Relaxed crystal structures

AgPS3 (C2/m), relaxed in r2SCANh:
{"group": "C2/m", "cell": {"a": 11.609, "b": 7.052, "c": 7.054, "beta": 129.37}, "sites": [["Ag", "4g", 0, 0.2312, 0], ["P", "4i", 0.1519, 0, 0.5885], ["S", "4h", 0, 0.2196, 0.5], ["S", "4i", 0.1994, 0, 0.3607], ["S", "4i", 0.3221, 0, 0.9466]]}

Na3AgS2 (Ibam), relaxed in r2SCANh:
{"group": "Ibam", "cell": {"a": 6.404, "b": 12.562, "c": 6.875}, "sites": [["Ag", "4c", 0, 0, 0], ["Na", "4b", 0.5, 0, 0.25], ["Na", "8g", 0, 0.2335, 0.25], ["S", "8j", 0.2696, 0.1313, 0]]}

LuAgS2 (I41md), relaxed in r2SCANh:
{"group": "I4_1md", "cell": {"a": 5.341, "c": 11.832}, "sites": [["Lu", "4a", 0, 0, 0], ["Ag", "4a", 0, 0, 0.4643], ["S", "4a", 0, 0, 0.2289], ["S", "4a", 0, 0, 0.7754]]}

Li3AgS2 (I-42d), relaxed in r2SCANh:
{"group": "I-42d", "cell": {"a": 5.828, "c": 11.668}, "sites": [["Ag", "4a", 0, 0, 0], ["Li", "4b", 0, 0, 0.5], ["Li", "8c", 0, 0, 0.2445], ["S", "8d", 0.2705, 0.25, 0.125]]}

AgAl3S5 (P1), relaxed in r2SCANh:
{"group": "P1", "cell": {"a": 6.624, "b": 6.439, "c": 5.407, "alpha": 65.21, "beta": 66.65, "gamma": 78.59}, "sites": [["Ag", "1a", 0.176, 0.608, 0.588], ["Al", "1a", 0.3867, 0.1967, 0.1923], ["Al", "1a", 0.5922, 0.8122, 0.8134], ["Al", "1a", 0.798, 0.4022, 0.3798], ["S", "1a", 0.2931, 0.9338, 0.0977], ["S", "1a", 0.5182, 0.5022, 0.7517], ["S", "1a", 0.679, 0.1014, 0.3574], ["S", "1a", 0.8685, 0.7152, 0.9776], ["S", "1a", 0.0871, 0.2773, 0.5203]]}

Li5AgS3 (Imm2), relaxed in r2SCANh:
{"group": "Imm2", "cell": {"a": 4.095, "b": 12.25, "c": 5.782}, "sites": [["Ag", "2b", 0, 0.5, 0.75], ["Li", "2b", 0, 0.5, 0.2415], ["Li", "4d", 0, 0.1626, 0.2556], ["Li", "4d", 0, 0.1692, 0.7519], ["S", "2a", 0, 0, 0.9778], ["S", "4d", 0, 0.3275, 0.0104]]}

AgAl3S5 (Cm), relaxed in r2SCANh:
{"group": "Cm", "cell": {"a": 19.425, "b": 3.687, "c": 5.664, "beta": 105.57}, "sites": [["Ag", "2a", 0.189, 0, 0.165], ["Al", "2a", 0.5864, 0, 0.5966], ["Al", "2a", 0.7945, 0, 0.765], ["Al", "2a", 0.4051, 0, 0.3704], ["S", "2a", 0.4998, 0, 0.2473], ["S", "2a", 0.0819, 0, 0.8187], ["S", "2a", 0.6927, 0, 0.4838], ["S", "2a", 0.3066, 0, 0.0186], ["S", "2a", 0.8873, 0, 0.5914]]}

AgAl3S5 (P3m1), relaxed in r2SCANh:
{"group": "P3m1", "cell": {"a": 3.645, "c": 15.927}, "sites": [["S", "1a", 0, 0, 0], ["Al", "1b", "1/3", "2/3", 0.0567], ["S", "1b", "1/3", "2/3", 0.1955], ["Al", "1c", "2/3", "1/3", 0.2847], ["S", "1a", 0, 0, 0.3549], ["Ag", "1a", 0, 0, 0.5096], ["S", "1b", "1/3", "2/3", 0.5955], ["Al", "1b", "1/3", "2/3", 0.729], ["S", "1c", "2/3", "1/3", 0.7922]]}
